Relaxed point defects in TmSbO4 (P-1)

Each is one defect in a periodic cell, named by the atoms that it adds and removes. Nearby atoms may have rearranged, and its site needn't be the most stable one. Unless it was free, the lattice is the bulk crystal's, which may come from another functional.

Sb in place of one O atom (O63Sb17Tm16, charge -3), loosely relaxed in r2SCAN:
96
Lattice="-10.5593 -0.0061 -0.0395 -5.063 -6.3043 7.4191 -4.9715 8.5233 7.4166" pbc="T T T"
O -7.314 -0.278 1.227
O -2.087 -0.271 1.288
O -10.527 1.16 2.423
O -5.214 1.201 2.428
Tm -9.067 -0.462 2.678
Tm -3.813 -0.452 2.743
O -10.648 -1.983 2.832
O -5.401 -1.973 2.85
O -7.748 1.668 2.915
O -2.509 1.761 2.892
O -7.855 -0.808 4.423
O -4.818 3.18 4.448
O -13.14 -0.641 4.469
Tm -11.749 1.539 4.644
Tm -6.328 1.678 4.62
O -10.133 2.972 4.561
Tm -11.648 -2.186 4.728
Tm -11.556 5.312 4.745
O -10.462 -0.217 4.8
Tm -6.189 5.272 4.844
Tm -6.25 -2.174 4.906
O -7.663 -3.808 5.037
O -5.078 -0.101 4.963
O -12.765 3.601 4.98
O -12.877 -3.856 5.106
O -7.524 3.621 5.051
O -9.757 5.164 5.952
Sb -9.061 -0.71 6.074
O -13.438 1.363 6.074
Sb -14.236 3.237 6.137
O -4.335 5.132 6.111
Sb -8.855 6.918 6.124
Sb -9.159 -4.275 6.165
Sb -14.427 -4.214 6.18
O -9.894 -2.454 6.169
O -4.397 -2.311 6.151
Sb -14.167 -0.46 6.178
Sb -14.153 6.955 6.167
Sb -9.106 3.336 6.277
O -5.249 2.431 6.826
O -12.39 6.21 6.841
O -10.827 -5.059 6.925
O -5.59 -4.984 6.913
O -6.996 -1.514 6.943
O -12.51 -1.285 6.881
O -10.958 2.498 6.874
O -7.082 6.276 6.851
Sb -7.799 1.245 7.187
O -13.518 -4.004 7.937
O -8.236 -4.006 7.904
O -15.035 -0.266 7.919
O -10.07 -0.321 7.865
O -13.419 3.524 7.915
O -8.394 4.141 7.924
O -9.749 7.169 7.865
O -15.076 7.285 7.868
Sb -11.77 -4.735 8.622
Sb -6.49 -4.731 8.647
Sb -11.75 2.681 8.628
O -15.997 4.665 8.577
Sb -11.47 6.42 8.585
Sb -6.197 6.45 8.63
O -16.16 -2.98 8.678
O -11.025 -2.91 8.697
Sb -6.181 -1.09 8.676
Sb -11.646 -0.986 8.668
Sb -6.284 2.812 8.728
O -10.962 4.54 8.695
O -12.492 0.849 8.762
O -16.968 0.661 9.449
O -13.025 6.092 9.645
O -7.806 -1.417 9.691
O -13.098 -1.418 9.798
O -10.24 2.308 9.827
Tm -9.148 -3.017 9.877
Tm -9.069 4.407 9.906
O -7.632 6.066 9.886
Tm -14.381 -3.114 10.025
O -15.38 2.533 9.974
Tm -14.285 4.443 10.006
Tm -14.289 0.622 10.124
Tm -8.755 0.667 10.077
O -15.57 -1.198 10.327
O -10.423 -0.87 10.303
O -12.735 2.943 10.325
O -7.592 2.877 10.406
O -18.165 0.499 11.911
O -12.863 0.461 11.866
O -15.251 4.207 11.948
Tm -16.843 2.666 12.05
O -9.954 4.237 11.977
Tm -11.511 2.676 12.067
O -15.395 1.031 12.292
O -10.13 1.043 12.405
O -18.57 2.497 13.534
O -13.278 2.469 13.497

Sb in place of one O atom (O63Sb17Tm16, charge +2, atomic moments summing to 0.8 μB), loosely relaxed in r2SCAN:
96
Lattice="-10.5593 -0.0061 -0.0395 -5.063 -6.3043 7.4191 -4.9715 8.5233 7.4166" pbc="T T T"
O -7.298 -0.31 1.236
O -2.059 -0.28 1.283
O -10.522 1.194 2.347
O -5.261 1.208 2.453
Tm -3.775 -0.454 2.75
Tm -9.081 -0.426 2.677
O -7.835 1.674 2.814
O -10.646 -2.004 2.875
O -5.33 -2.045 2.86
O -2.519 1.756 2.883
O -10.29 3.195 4.298
O -7.679 -0.547 4.427
Tm -6.322 1.509 4.419
O -13.047 -0.59 4.496
O -4.772 3.062 4.515
Tm -11.826 1.532 4.628
O -7.334 3.597 4.622
Tm -11.563 -2.152 4.834
Tm -6.225 -2.194 4.823
O -10.293 -0.085 4.816
O -5.025 -0.145 4.898
Tm -11.464 5.231 4.853
Tm -6.124 5.331 4.924
O -12.864 -3.845 5.019
O -7.59 -3.819 5.101
O -12.75 3.567 5.172
Sb -8.887 3.341 5.668
O -9.542 5.121 6.008
Sb -14.397 -4.24 6.119
O -9.713 -2.315 6.103
O -4.415 -2.344 6.104
Sb -8.815 -0.573 6.067
O -13.55 1.364 6.137
Sb -9.125 -4.201 6.199
Sb -14.177 -0.499 6.17
Sb -14.345 3.184 6.179
O -4.325 5.112 6.168
Sb -8.805 6.966 6.215
Sb -14.063 6.926 6.261
O -10.815 -5.001 6.904
O -5.564 -4.99 6.892
O -7.091 -1.36 6.862
O -12.488 -1.252 6.909
O -5.536 2.493 6.916
O -12.363 6.106 6.936
O -7.082 6.171 6.928
O -10.976 2.256 6.967
Sb -9.19 1.613 7.692
O -13.485 -3.961 7.848
O -15.143 -0.222 7.848
O -8.24 -3.933 7.939
O -10.019 -0.342 7.895
O -9.735 7.132 7.92
O -15.031 7.218 7.929
O -13.548 3.486 7.979
O -8.028 3.503 7.984
Sb -11.782 -4.744 8.576
Sb -6.507 -4.719 8.615
O -16.27 -2.89 8.61
Sb -6.264 -0.989 8.613
O -11.025 -2.898 8.704
Sb -11.662 -1.011 8.703
O -7.046 0.869 8.707
Sb -11.88 2.726 8.654
Sb -6.336 2.749 8.711
O -10.884 4.468 8.662
O -16.102 4.564 8.679
Sb -11.448 6.393 8.653
Sb -6.178 6.44 8.679
O -12.438 0.848 8.82
O -10.095 2.174 9.516
O -7.818 -1.333 9.742
Tm -14.431 -3.096 9.761
O -13.208 -1.359 9.75
O -12.948 6.057 9.818
O -7.678 6.053 9.826
Tm -9.135 -3.016 9.901
O -15.461 2.359 9.907
Tm -14.32 4.443 10.03
Tm -8.999 4.397 9.953
Tm -14.155 0.64 10.244
O -10.458 -0.882 10.338
O -15.796 -0.81 10.251
Tm -8.748 0.558 10.435
O -7.489 2.801 10.379
O -12.678 2.94 10.403
O -9.907 4.124 11.904
O -18.01 0.472 12.025
O -12.75 0.541 11.973
O -15.19 4.2 11.969
Tm -16.769 2.661 12.121
Tm -11.532 2.667 12.264
O -15.319 1.012 12.377
O -9.992 1.024 12.384
O -18.518 2.48 13.563
O -13.258 2.515 13.634

Sb in place of one O atom (O63Sb17Tm16, charge +4, atomic moments summing to 0.8 μB), loosely relaxed in r2SCAN:
96
Lattice="-10.5593 -0.0061 -0.0395 -5.063 -6.3043 7.4191 -4.9715 8.5233 7.4166" pbc="T T T"
O -7.314 -0.298 1.311
O -1.985 -0.274 1.333
O -5.276 1.214 2.506
O -10.493 1.252 2.585
Tm -9.073 -0.572 2.701
Tm -3.812 -0.489 2.669
O -5.395 -2.057 2.863
O -10.672 -2.049 2.876
O -2.523 1.71 2.922
O -7.798 1.625 3.005
Sb -9.259 2.818 3.525
O -7.832 -0.702 4.525
O -13.041 -0.635 4.484
O -4.88 3.079 4.568
Tm -11.906 1.397 4.678
Tm -11.506 -2.245 4.842
Tm -6.396 1.482 4.766
Tm -11.588 5.348 4.755
Tm -6.273 -2.232 4.851
O -5.077 -0.211 4.865
Tm -6.201 5.248 4.888
O -12.889 -3.858 5.029
O -10.392 -0.143 4.989
O -7.681 3.504 4.979
O -7.595 -3.866 5.103
O -12.699 3.515 5.077
O -9.679 4.976 5.972
Sb -14.4 -4.338 6.102
Sb -14.197 -0.462 6.055
O -13.572 1.361 6.114
O -8.245 1.357 6.128
O -4.345 5.093 6.129
Sb -9.112 -4.241 6.222
O -9.741 -2.346 6.215
Sb -8.91 -0.527 6.186
Sb -14.308 3.221 6.173
Sb -14.128 6.92 6.208
Sb -8.842 6.89 6.195
O -4.387 -2.376 6.265
Sb -9.021 3.173 6.432
O -10.768 2.382 6.833
O -10.819 -5.019 6.918
O -7.198 -1.246 6.919
O -5.498 2.443 6.929
O -7.135 6.102 6.919
O -12.393 6.156 6.872
O -5.514 -4.993 6.992
O -12.622 -1.329 7.05
O -15.179 -0.278 7.778
O -13.456 -4.079 7.884
O -9.785 -0.203 7.924
O -13.425 3.449 7.916
O -9.766 7.132 7.899
O -15.044 7.176 7.921
O -8.222 -3.977 7.972
O -8.07 3.55 8.012
Tm -14.298 -2.186 8.449
Sb -11.727 -4.764 8.61
Sb -11.707 2.708 8.618
O -16.118 4.523 8.635
O -10.832 4.504 8.57
Sb -11.476 6.383 8.611
Sb -6.477 -4.703 8.682
O -11.008 -2.884 8.734
O -16.35 -2.845 8.668
Sb -11.441 -0.93 8.686
Sb -6.42 -0.922 8.684
O -12.336 0.841 8.674
O -7.136 0.898 8.7
Sb -6.362 2.713 8.696
Sb -6.195 6.402 8.656
O -12.979 5.994 9.747
O -12.989 -1.321 9.848
O -10.22 2.345 9.816
O -7.72 6.049 9.774
O -7.809 -1.324 9.925
O -15.492 2.323 9.897
Tm -9.125 -3.052 9.977
Tm -14.334 4.365 9.987
Tm -9.055 4.391 9.999
O -15.691 -0.814 10.164
Tm -14.055 0.742 10.237
Tm -8.839 0.735 10.239
O -10.39 -0.867 10.341
O -12.775 2.83 10.31
O -7.478 2.873 10.347
O -18.101 0.55 11.932
O -12.778 0.485 11.967
O -15.194 4.209 11.974
O -9.957 4.179 11.966
Tm -16.77 2.646 12.094
Tm -11.564 2.625 12.135
O -15.342 0.953 12.343
O -10.091 0.994 12.413
O -18.51 2.444 13.561
O -13.285 2.451 13.584

Sb in place of one O atom (O63Sb17Tm16, charge +6, atomic moments summing to 0.8 μB), loosely relaxed in r2SCAN:
96
Lattice="-10.5593 -0.0061 -0.0395 -5.063 -6.3043 7.4191 -4.9715 8.5233 7.4166" pbc="T T T"
O -7.351 -0.311 1.121
O -2.048 -0.321 1.15
Tm -9.194 -0.436 2.415
O -10.61 1.186 2.391
O -5.295 1.204 2.355
Tm -3.763 -0.463 2.5
O -7.907 1.551 2.738
O -10.654 -2.017 2.765
O -2.568 1.693 2.796
O -5.322 -1.96 2.863
Tm -6.444 1.858 4.183
O -13.194 -0.688 4.371
Tm -11.773 1.533 4.507
O -10.092 2.969 4.517
O -4.798 3.169 4.49
Tm -6.249 -2.377 4.718
Tm -11.592 -2.284 4.668
O -10.212 -0.17 4.721
O -7.701 -3.852 4.93
Tm -6.164 5.285 4.91
O -12.942 -3.856 4.968
O -12.676 3.515 5.033
O -7.525 3.576 4.972
Tm -11.463 5.281 4.992
O -5.464 0.056 5.126
O -8.017 1.195 5.952
O -13.605 1.328 5.967
Sb -9.154 -4.269 6.117
Sb -14.431 -4.225 6.112
O -4.467 -2.269 6.084
Sb -14.032 -0.575 6.109
Sb -14.228 3.225 6.098
Sb -9.033 3.221 6.149
O -9.863 -2.402 6.165
O -9.613 5.078 6.174
O -4.324 5.085 6.163
Sb -14.082 6.931 6.162
Sb -8.808 6.925 6.192
Sb -9.163 -0.596 6.258
O -10.85 -5.039 6.81
O -5.59 -4.961 6.839
O -12.337 -1.251 6.79
O -7.267 -1.178 6.778
Sb -6.291 0.589 6.803
O -10.639 2.331 6.921
O -12.423 6.1 6.943
O -7.091 6.108 6.869
O -5.552 2.409 6.958
O -15.266 -0.168 7.7
O -13.528 -3.933 7.839
O -8.202 -3.889 7.827
O -13.419 3.408 7.871
O -8.116 3.416 7.89
O -15.032 7.22 7.86
O -9.746 7.191 7.907
O -9.874 -0.23 7.971
Sb -11.819 -4.763 8.459
Sb -6.527 -4.77 8.545
O -16.202 -2.981 8.646
O -12.408 0.829 8.604
O -7.032 0.887 8.595
Sb -11.686 2.656 8.587
O -16.042 4.54 8.579
Sb -11.46 6.432 8.638
Sb -6.179 6.397 8.58
O -11.088 -2.916 8.749
Sb -11.631 -0.994 8.654
O -10.939 4.528 8.691
Sb -6.439 2.878 8.804
Sb -6.29 -1.212 8.993
O -13.257 -1.337 9.59
O -7.667 5.988 9.724
Tm -9.149 -3.074 9.829
Tm -14.382 -3.116 9.935
O -7.915 -1.346 9.918
O -15.548 2.326 9.892
O -10.262 2.333 9.877
Tm -14.223 4.412 9.99
Tm -9.094 4.394 9.95
O -12.87 6.186 10.007
Tm -14.066 0.721 10.215
O -10.542 -0.863 10.286
Tm -8.92 0.695 10.273
O -12.8 2.793 10.267
O -15.662 -0.939 10.405
O -7.582 2.828 10.366
O -18.042 0.488 11.928
O -12.776 0.486 11.934
O -15.251 4.218 11.878
O -10.005 4.266 11.92
Tm -16.796 2.618 12.104
Tm -11.53 2.607 12.058
O -10.037 0.976 12.34
O -15.332 0.985 12.379
O -18.57 2.495 13.514
O -13.249 2.484 13.545

Sb in place of one O atom (O63Sb17Tm16, charge -2, atomic moments summing to 0.8 μB), loosely relaxed in r2SCAN:
96
Lattice="-10.5593 -0.0061 -0.0395 -5.063 -6.3043 7.4191 -4.9715 8.5233 7.4166" pbc="T T T"
O -7.319 -0.292 1.229
O -2.076 -0.27 1.291
O -10.522 1.162 2.439
O -5.235 1.197 2.434
Tm -9.066 -0.47 2.681
Tm -3.808 -0.44 2.74
O -10.639 -1.994 2.832
O -5.391 -1.985 2.853
O -7.775 1.65 2.892
O -2.509 1.753 2.901
O -7.873 -0.821 4.45
O -13.139 -0.612 4.481
O -10.213 3.077 4.541
O -4.829 3.162 4.485
Tm -6.346 1.666 4.551
Tm -11.658 -2.167 4.723
Tm -11.769 1.552 4.675
Tm -11.531 5.278 4.778
Tm -6.244 -2.179 4.892
O -10.442 -0.194 4.859
Tm -6.189 5.268 4.859
O -5.095 -0.101 4.962
O -12.795 3.604 5.008
O -7.563 3.638 4.95
O -12.864 -3.855 5.102
O -7.636 -3.812 5.06
O -9.742 5.182 6.044
Sb -9.038 -0.746 6.118
O -13.499 1.38 6.094
O -4.346 5.144 6.133
Sb -8.839 6.942 6.14
Sb -9.145 -4.282 6.168
Sb -14.416 -4.214 6.178
O -9.901 -2.47 6.161
O -4.408 -2.313 6.154
Sb -14.187 -0.461 6.182
Sb -14.263 3.251 6.167
Sb -9.106 3.359 6.229
Sb -14.134 6.955 6.158
O -12.381 6.202 6.842
O -10.821 -5.074 6.914
O -5.575 -4.984 6.918
O -12.511 -1.272 6.875
O -10.956 2.486 6.867
O -5.319 2.54 6.908
O -7.074 6.279 6.856
O -7.045 -1.494 6.956
Sb -7.81 1.265 7.061
O -13.513 -3.997 7.93
O -8.233 -4.004 7.915
O -10.026 -0.38 7.89
O -15.074 -0.24 7.907
O -13.411 3.531 7.931
O -8.193 4.057 7.949
O -9.735 7.179 7.885
O -15.064 7.26 7.869
Sb -11.776 -4.747 8.602
Sb -11.731 2.686 8.622
O -10.903 4.54 8.65
O -16.069 4.626 8.615
Sb -11.464 6.415 8.586
Sb -6.196 6.45 8.634
Sb -6.481 -4.73 8.655
O -16.149 -2.972 8.685
O -11.029 -2.926 8.704
Sb -6.189 -1.095 8.694
Sb -11.641 -1.009 8.656
Sb -6.374 2.816 8.701
O -12.445 0.843 8.751
O -6.589 0.688 9.337
O -7.79 -1.446 9.737
O -13.002 6.057 9.665
O -13.122 -1.397 9.761
O -10.22 2.323 9.819
Tm -9.147 -3.028 9.901
O -15.439 2.485 9.909
Tm -9.067 4.431 9.909
O -7.633 6.085 9.9
Tm -14.376 -3.097 10.036
Tm -14.304 4.412 9.979
Tm -14.225 0.648 10.128
Tm -8.786 0.64 10.1
O -15.59 -1.105 10.319
O -10.439 -0.893 10.307
O -12.739 2.914 10.322
O -7.55 2.91 10.362
O -18.131 0.495 11.901
O -12.846 0.463 11.88
O -15.212 4.162 11.937
Tm -16.823 2.658 12.048
O -9.928 4.228 11.964
Tm -11.495 2.674 12.071
O -15.372 1.029 12.305
O -10.095 1.038 12.366
O -18.558 2.496 13.526
O -13.247 2.474 13.512

Sb in place of one Tm atom (O64Sb17Tm15, charge +2), loosely relaxed in r2SCAN:
96
Lattice="-10.5593 -0.0061 -0.0395 -5.063 -6.3043 7.4191 -4.9715 8.5233 7.4166" pbc="T T T"
O -7.317 -0.256 1.345
O -1.989 -0.251 1.375
O -10.334 1.282 2.338
O -5.222 1.22 2.495
Tm -9.069 -0.555 2.76
Tm -3.799 -0.481 2.769
O -10.673 -2.027 2.864
O -5.399 -2.018 2.871
O -2.385 1.808 2.912
O -7.775 1.851 2.912
O -10.06 3.116 4.275
O -13.053 -0.607 4.508
O -7.777 -0.634 4.527
O -4.848 3.103 4.546
Tm -11.779 1.54 4.718
Tm -6.444 1.566 4.744
Tm -11.518 5.311 4.842
Tm -11.514 -2.164 4.856
Tm -6.241 -2.167 4.871
O -10.326 -0.119 4.919
Tm -6.182 5.275 4.926
O -5.048 -0.122 4.956
O -12.823 -3.824 5.128
O -7.561 -3.841 5.061
O -12.762 3.577 5.076
O -7.47 3.586 5.114
O -13.509 1.374 6.129
O -8.258 1.382 6.101
O -9.667 5.077 6.089
Sb -14.394 -4.207 6.152
Sb -9.084 -4.221 6.179
O -9.685 -2.328 6.154
O -4.426 -2.317 6.19
Sb -14.167 -0.483 6.182
Sb -8.881 -0.49 6.206
Sb -14.321 3.208 6.171
Sb -9.022 3.22 6.172
O -4.339 5.11 6.174
Sb -8.842 6.931 6.184
Sb -14.127 6.956 6.189
O -10.766 2.435 6.799
O -10.786 -5.003 6.923
O -5.541 -4.92 6.941
O -12.457 -1.28 6.893
O -7.132 -1.253 6.924
O -5.481 2.43 6.921
O -12.389 6.212 6.883
O -7.12 6.186 6.915
O -8.157 -3.928 7.937
O -15.097 -0.181 7.886
O -9.862 -0.225 7.897
O -13.418 3.439 7.911
O -8.155 3.489 7.919
O -15.063 7.214 7.9
O -9.765 7.178 7.908
O -13.5 -3.929 7.986
Sb -11.696 -4.74 8.62
Sb -6.456 -4.704 8.64
Sb -11.561 -1.032 8.619
Sb -11.704 2.665 8.585
Sb -6.432 2.723 8.637
O -16.154 4.535 8.622
O -10.899 4.51 8.625
Sb -11.473 6.412 8.62
O -10.938 -2.9 8.678
Sb -6.243 -0.902 8.661
O -12.381 0.765 8.729
O -7.118 0.881 8.669
Sb -6.199 6.423 8.654
O -16.047 -2.833 8.781
O -13.275 -1.593 9.69
O -7.799 -1.362 9.724
O -13.005 6.029 9.73
Sb -14.338 -3.255 9.848
O -15.531 2.347 9.85
O -10.238 2.306 9.81
O -7.725 6.047 9.776
Tm -14.339 4.354 9.948
Tm -9.078 4.378 9.93
Tm -9.086 -3.037 9.973
Tm -14.15 0.698 10.164
Tm -8.839 0.661 10.154
O -10.528 -0.889 10.292
O -15.815 -0.687 10.29
O -12.782 2.824 10.277
O -7.514 2.878 10.319
O -12.83 0.445 11.917
O -18.121 0.518 11.916
O -15.174 4.193 11.95
O -9.886 4.185 11.949
Tm -16.804 2.67 12.071
Tm -11.522 2.657 12.065
O -15.364 1.028 12.376
O -10.093 1.011 12.393
O -18.537 2.511 13.586
O -13.233 2.48 13.564
